Relaxed structures: I-4 Cu2ZnSnS4(100) on Pm-3m KTaO3(100)

1 cell of Cu2ZnSnS4(100) on 4 of KTaO3(100), with [010] along [011]; the film is strained by +4.6% and +4.4% in the plane and −6.4% along its normal. The learned potential PET-MAD placed the film on the substrate, for up to three pairs of terminations. DFT then relaxed up to 6 Å on each side of the interface, with the rest of the substrate held and the rest of the film rigid, and the same atoms of each slab alone.

The interface (18 Cu, 20 K, 60 O, 36 S, 9 Sn, 20 Ta and 9 Zn atoms), relaxed in r2SCAN+rVV10:
172
Lattice="3.982 3.982 0 -7.9641 7.9641 0 0 0 57.6" pbc="T T F"
K 3.977 3.984 6.858
K -0.005 7.966 6.858
O -1.988 5.972 7.001
O -5.97 9.954 7.001
Ta -1.99 5.973 8.781
Ta -5.972 9.955 8.781
O -0.053 1.966 8.919
O -2.013 3.926 8.922
O 2.012 4.031 8.925
O -4.035 5.948 8.919
O 0.053 5.991 8.925
O -5.995 7.908 8.922
O -1.97 8.013 8.925
O -3.929 9.973 8.925
Ta -1.99 1.99 9.196
Ta -5.972 5.972 9.196
K -3.981 3.98 11.018
K 0 3.981 10.995
O 1.992 5.971 11.041
K -7.963 7.962 11.018
K -3.982 7.963 10.995
O -1.99 9.953 11.041
O 1.991 1.989 11.089
O -1.991 5.971 11.089
Ta -1.991 1.991 13.05
O 0 1.991 13.05
Ta 1.991 1.991 13.05
O -1.991 3.982 13.05
O 1.991 3.982 13.05
Ta -5.973 5.973 13.05
O -3.982 5.973 13.05
Ta -1.991 5.973 13.05
O 0 5.973 13.05
O -5.973 7.964 13.05
O -1.991 7.964 13.05
O -3.982 9.955 13.05
K 0 0 15.041
O -1.991 1.991 15.041
O 1.991 1.991 15.041
K -3.982 3.982 15.041
K 0 3.982 15.041
O -5.973 5.973 15.041
O -1.991 5.973 15.041
K -3.982 7.964 15.041
Ta -1.991 1.991 17.032
O 0 1.991 17.032
Ta 1.991 1.991 17.032
O -1.991 3.982 17.032
O 1.991 3.982 17.032
Ta -5.973 5.973 17.032
O -3.982 5.973 17.032
Ta -1.991 5.973 17.032
O 0 5.973 17.032
O -5.973 7.964 17.032
O -1.991 7.964 17.032
O -3.982 9.955 17.032
K 0 0 19.023
O -1.991 1.991 19.023
O 1.991 1.991 19.023
K -3.982 3.982 19.023
K 0 3.982 19.023
O -5.973 5.973 19.023
O -1.991 5.973 19.023
K -3.982 7.964 19.023
Ta -1.991 1.991 21.014
O 0 1.991 21.014
Ta 1.991 1.991 21.014
O -1.991 3.982 21.014
O 1.991 3.982 21.014
Ta -5.973 5.973 21.014
O -3.982 5.973 21.014
Ta -1.991 5.973 21.014
O 0 5.973 21.014
O -5.973 7.964 21.014
O -1.991 7.964 21.014
O -3.982 9.955 21.014
O 1.983 1.992 22.986
K -0.019 4.001 23.046
K 3.945 4.017 23.046
O -5.998 6.013 22.999
O 1.991 5.954 22.983
K -3.952 7.937 23.013
O -1.968 5.967 23.056
K 0.05 7.903 23.068
Ta -5.964 9.941 24.826
Ta -1.977 5.931 24.998
O -3.985 6.004 24.979
O -2.02 7.966 24.99
Ta -1.948 9.911 24.984
O -4.029 9.972 24.995
O 0.051 2.012 25.05
O 1.964 3.932 25.122
O -1.983 3.998 25.054
O -5.955 8.01 25.072
Ta -1.959 1.973 25.249
O -0.041 5.951 25.19
O -2.08 9.888 26.915
K -4.033 8.24 27.009
O -1.802 2.004 27.05
K 0.173 3.841 27.187
S -2.428 5.917 27.78
S -6.378 6.869 28.225
Cu -1.643 2.221 29.108
Sn -0.3 6.377 29.16
Zn -4.345 6.121 29.29
Cu -4.045 10.295 29.585
S -0.846 4.097 30.35
S 3.063 4.329 30.276
S -4.565 8.325 30.426
S -0.817 8.328 30.641
Sn -6.76 8.318 31.643
Zn 1.084 4.193 31.657
Cu -2.72 4.258 31.672
Cu -2.77 8.321 31.828
S 1.269 6.23 32.905
S -2.805 6.261 32.892
S -2.784 10.271 33.048
S 1.219 2.334 33.073
Cu -0.788 2.309 34.242
Zn -4.739 6.267 34.247
Cu -4.747 10.26 34.246
Sn -0.775 6.282 34.252
S 3.158 4.298 35.413
S -4.681 8.288 35.458
S -0.785 4.205 35.558
S -0.776 8.329 35.605
Cu -2.756 4.287 36.773
Zn 1.234 4.276 36.773
Sn -6.748 8.274 36.778
Cu -2.779 8.282 36.768
S -2.815 6.289 37.94
S 1.292 6.297 37.984
S 1.215 2.356 38.131
S -2.776 10.178 38.084
Cu -0.788 2.309 39.294
Zn -4.739 6.267 39.299
Sn -0.775 6.282 39.304
Cu -4.747 10.26 39.299
S 3.158 4.298 40.466
S -4.681 8.288 40.51
S -0.785 4.205 40.61
S -0.776 8.329 40.657
Cu -2.756 4.287 41.825
Zn 1.234 4.276 41.825
Sn -6.748 8.274 41.83
Cu -2.779 8.282 41.82
S -2.815 6.289 42.992
S 1.292 6.297 43.036
S -2.776 10.178 43.136
S 1.215 2.356 43.183
Cu -0.788 2.309 44.346
Zn -4.739 6.267 44.351
Sn -0.775 6.282 44.356
Cu -4.747 10.26 44.351
S 3.123 4.307 45.51
S -4.646 8.308 45.544
S -0.76 4.191 45.673
S -0.792 8.317 45.707
Sn -6.742 8.294 46.791
Cu -2.765 4.216 46.861
Cu -2.785 8.269 46.939
Zn 1.234 4.365 46.957
S -2.812 6.202 47.999
S 1.09 6.321 48.21
S -2.728 10.293 48.155
S 1.376 2.324 48.293
Cu -0.778 2.354 48.582
Cu -4.601 9.507 49.135
Zn -4.68 6.307 49.379
Sn -1.064 5.897 49.798
S -3.847 8.186 50.741
S -1.719 8.316 50.653

The strained slab of I-4 Cu2ZnSnS4(100) alone (18 Cu, 36 S, 9 Sn and 9 Zn atoms), relaxed in r2SCAN+rVV10:
72
Lattice="3.982 3.982 0 -7.9641 7.9641 0 0 0 36" pbc="T T F"
S -2.818 7.213 6.606
S -2.698 9.359 6.581
Sn -0.393 6.569 7.498
Zn -4.765 6.212 7.9
Cu -4.048 10.098 8.151
Cu -0.835 2.288 8.672
S 3.174 4.123 8.991
S -0.802 4.399 9.062
S -4.772 8.218 9.151
S -0.68 8.333 9.281
Zn 1.132 4.254 10.349
Cu -2.669 4.255 10.404
Cu -2.742 8.25 10.368
Sn -6.78 8.252 10.494
S -2.801 6.275 11.593
S 1.304 6.252 11.618
S -2.795 10.14 11.743
S 1.205 2.362 11.776
Cu -0.789 2.292 12.945
Zn -4.74 6.25 12.95
Cu -4.748 10.243 12.95
Sn -0.776 6.266 12.955
S 3.157 4.282 14.117
S -4.682 8.271 14.161
S -0.786 4.188 14.261
S -0.777 8.312 14.308
Cu -2.757 4.27 15.476
Zn 1.233 4.259 15.476
Sn -6.749 8.257 15.481
Cu -2.78 8.265 15.472
S -2.816 6.273 16.643
S 1.291 6.28 16.687
S 1.214 2.339 16.834
S -2.777 10.161 16.787
Cu -0.789 2.292 17.997
Zn -4.74 6.25 18.002
Sn -0.776 6.266 18.007
Cu -4.748 10.243 18.002
S 3.157 4.282 19.169
S -4.682 8.271 19.213
S -0.786 4.188 19.313
S -0.777 8.312 19.36
Cu -2.757 4.27 20.528
Zn 1.233 4.259 20.528
Sn -6.749 8.257 20.533
Cu -2.78 8.265 20.524
S -2.816 6.273 21.695
S 1.291 6.28 21.74
S -2.777 10.161 21.839
S 1.214 2.339 21.886
Cu -0.789 2.292 23.05
Zn -4.74 6.25 23.054
Sn -0.776 6.266 23.059
Cu -4.748 10.243 23.054
S 3.122 4.291 24.213
S -4.647 8.291 24.247
S -0.761 4.174 24.377
S -0.793 8.3 24.41
Sn -6.743 8.277 25.494
Cu -2.766 4.199 25.564
Cu -2.786 8.253 25.642
Zn 1.233 4.349 25.66
S -2.812 6.185 26.702
S 1.089 6.304 26.914
S -2.729 10.277 26.858
S 1.375 2.307 26.996
Cu -0.778 2.337 27.285
Cu -4.602 9.491 27.838
Zn -4.681 6.29 28.082
Sn -1.065 5.881 28.501
S -3.848 8.169 29.444
S -1.72 8.3 29.356

The interface (18 Cu, 20 K, 60 O, 36 S, 9 Sn, 20 Ta and 9 Zn atoms), relaxed in r2SCAN+rVV10:
172
Lattice="3.982 3.982 0 -7.9641 7.9641 0 0 0 60.48" pbc="T T F"
K 3.977 3.984 7.184
K -0.005 7.966 7.184
O -1.988 5.972 7.327
O -5.97 9.954 7.327
Ta -1.99 5.973 9.108
Ta -5.972 9.955 9.108
O -0.053 1.966 9.245
O -2.013 3.926 9.248
O -4.035 5.948 9.245
O -5.995 7.908 9.248
O 2.012 4.031 9.251
O 0.053 5.991 9.251
O -1.97 8.013 9.251
O -3.929 9.973 9.251
Ta -1.99 1.99 9.522
Ta -5.972 5.972 9.522
K -3.981 3.98 11.345
K 0 3.981 11.321
K -7.963 7.962 11.345
K -3.982 7.963 11.321
O 1.991 1.989 11.415
O -1.991 5.971 11.415
O 1.992 5.971 11.367
O -1.99 9.953 11.367
Ta -1.991 1.991 13.376
O 0 1.991 13.376
Ta 1.991 1.991 13.376
O -1.991 3.982 13.376
O 1.991 3.982 13.376
Ta -5.973 5.973 13.376
O -3.982 5.973 13.376
Ta -1.991 5.973 13.376
O 0 5.973 13.376
O -5.973 7.964 13.376
O -1.991 7.964 13.376
O -3.982 9.955 13.376
K 0 0 15.367
O -1.991 1.991 15.367
O 1.991 1.991 15.367
K -3.982 3.982 15.367
K 0 3.982 15.367
O -5.973 5.973 15.367
O -1.991 5.973 15.367
K -3.982 7.964 15.367
Ta -1.991 1.991 17.358
O 0 1.991 17.358
Ta 1.991 1.991 17.358
O -1.991 3.982 17.358
O 1.991 3.982 17.358
Ta -5.973 5.973 17.358
O -3.982 5.973 17.358
Ta -1.991 5.973 17.358
O 0 5.973 17.358
O -5.973 7.964 17.358
O -1.991 7.964 17.358
O -3.982 9.955 17.358
K 0 0 19.349
O -1.991 1.991 19.349
O 1.991 1.991 19.349
K -3.982 3.982 19.349
K 0 3.982 19.349
O -5.973 5.973 19.349
O -1.991 5.973 19.349
K -3.982 7.964 19.349
Ta -1.991 1.991 21.34
O 0 1.991 21.34
Ta 1.991 1.991 21.34
O -1.991 3.982 21.34
O 1.991 3.982 21.34
Ta -5.973 5.973 21.34
O -3.982 5.973 21.34
Ta -1.991 5.973 21.34
O 0 5.973 21.34
O -5.973 7.964 21.34
O -1.991 7.964 21.34
O -3.982 9.955 21.34
O 1.99 1.992 23.345
O -5.972 5.975 23.313
O 1.99 5.973 23.311
K 0 0.001 23.388
K -3.982 3.982 23.391
K -0.002 3.982 23.366
O -1.992 5.974 23.353
K -3.98 7.965 23.366
Ta 1.99 1.993 25.185
Ta -1.99 5.973 25.196
O 0.051 2.011 25.46
O 1.966 3.93 25.468
O -1.971 4.034 25.469
O -3.931 5.999 25.479
O -0.052 5.951 25.475
O -2.011 7.916 25.47
O -5.948 8.019 25.468
O -4.034 9.938 25.459
Ta -5.971 5.977 25.601
Ta 1.988 5.971 25.601
O -1.968 1.983 27.384
O -2.019 9.966 27.386
K -0.012 3.961 27.492
K -3.975 7.991 27.463
S -3.968 6.021 30.013
S 0.007 6.013 29.976
Sn -1.939 5.995 31.253
Zn -5.342 5.747 31.689
Cu 1.325 6.203 31.701
Cu 1.977 2.029 32.319
S 1.906 4.156 32.6
S -6.003 7.877 32.651
S -2.041 4.026 32.82
S -2.09 7.965 32.858
Zn -0.056 4.032 34.013
Cu -4.116 8.023 34.011
Cu -0.061 7.999 33.986
Sn 3.909 4.013 34.066
S -4.082 6.016 35.214
S 0.038 6.038 35.26
S -0.037 2.099 35.39
S -4.042 9.895 35.364
Cu 1.957 2.026 36.575
Sn -2.035 6.013 36.58
Cu 1.934 6.021 36.57
Zn -2.017 9.979 36.575
S 1.898 4.029 37.742
S -5.941 8.018 37.786
S -2.045 3.935 37.886
S -2.036 8.059 37.933
Cu -4.016 4.017 39.101
Zn -0.025 4.006 39.101
Sn 3.938 4.022 39.106
Cu -4.039 8.012 39.097
S -4.075 6.02 40.268
S 0.033 6.027 40.312
S -4.036 9.908 40.412
S -0.045 2.086 40.459
Cu 1.957 2.026 41.627
Sn -2.035 6.013 41.632
Cu 1.934 6.021 41.623
Zn -2.017 9.979 41.627
S 1.898 4.029 42.794
S -5.941 8.018 42.839
S -2.045 3.935 42.938
S -2.036 8.059 42.985
Cu -4.039 8.012 44.149
Cu -4.016 4.017 44.153
Zn -0.025 4.006 44.153
Sn 3.938 4.022 44.158
S -4.075 6.02 45.32
S 0.033 6.027 45.365
S -0.045 2.086 45.511
S -4.036 9.908 45.464
Cu 1.957 2.026 46.679
Sn -2.035 6.013 46.684
Cu 1.934 6.021 46.675
Zn -2.017 9.979 46.679
S 1.875 4.022 47.839
S -5.917 8.025 47.879
S -2.05 3.936 47.986
S -2.04 8.063 48.041
Sn -0.041 0.064 49.17
Cu -4.019 4.027 49.248
Zn -0.043 4.044 49.236
Cu -4.044 8.057 49.24
S -3.98 6.049 50.387
S -0.05 6.026 50.434
S -0.19 2.07 50.615
S -3.906 9.98 50.567
Cu 1.938 2.035 50.877
Zn -1.77 9.293 51.535
Cu -2.25 2.69 51.572
Sn -2.018 5.929 52.008
S -2.19 7.969 53.215
S -1.914 3.985 53.269

The strained slab of I-4 Cu2ZnSnS4(100) alone (18 Cu, 36 S, 9 Sn and 9 Zn atoms), relaxed in r2SCAN+rVV10:
72
Lattice="3.982 3.982 0 -7.9641 7.9641 0 0 0 38.4" pbc="T T F"
S 0.011 5.859 7.564
S -3.995 6.158 7.614
Sn -1.947 5.994 8.804
Zn -5.321 5.749 9.3
Cu 1.283 6.249 9.279
Cu 1.971 2.037 9.911
S 1.912 4.166 10.187
S -6.013 7.884 10.246
S -2.054 4.045 10.397
S -2.081 7.952 10.43
Zn -0.056 4.03 11.578
Cu -4.107 8.022 11.582
Cu -0.064 7.996 11.568
Sn 3.903 4.012 11.652
S -4.086 6.016 12.792
S 0.033 6.032 12.838
S -4.044 9.89 12.943
S -0.043 2.102 12.967
Cu 1.93 6.017 14.146
Cu 1.953 2.022 14.151
Sn -2.039 6.009 14.156
Zn -2.021 9.975 14.151
S 1.894 4.025 15.318
S -5.945 8.014 15.362
S -2.049 3.931 15.462
S -2.04 8.055 15.509
Zn -0.03 4.002 16.677
Sn 3.934 4.018 16.682
Cu -4.043 8.009 16.672
Cu -0.038 7.996 16.677
S -4.079 6.016 17.844
S 0.028 6.023 17.888
S -0.049 2.082 18.035
S -4.04 9.904 17.988
Cu 1.953 2.022 19.203
Sn -2.039 6.009 19.208
Cu 1.93 6.017 19.199
Zn -2.021 9.975 19.203
S 1.894 4.025 20.37
S -5.945 8.014 20.415
S -2.049 3.931 20.514
S -2.04 8.055 20.561
Zn -0.03 4.002 21.729
Sn 3.934 4.018 21.734
Cu -4.043 8.009 21.725
Cu -0.038 7.996 21.729
S -4.079 6.016 22.896
S 0.028 6.023 22.941
S -4.04 9.904 23.04
S -0.049 2.082 23.087
Cu 1.953 2.022 24.255
Sn -2.039 6.009 24.26
Cu 1.93 6.017 24.251
Zn -2.021 9.975 24.255
S 1.871 4.018 25.415
S -5.922 8.021 25.455
S -2.054 3.932 25.562
S -2.045 8.059 25.617
Sn -0.045 0.06 26.746
Cu -4.024 4.024 26.824
Zn -0.048 4.04 26.812
Cu -4.048 8.054 26.816
S -3.984 6.045 27.963
S -0.055 6.022 28.01
S -3.91 9.976 28.143
S -0.194 2.067 28.192
Cu 1.934 2.031 28.453
Cu -2.255 2.686 29.148
Zn -1.774 9.289 29.111
Sn -2.023 5.925 29.584
S -1.918 3.981 30.844
S -2.195 7.965 30.791
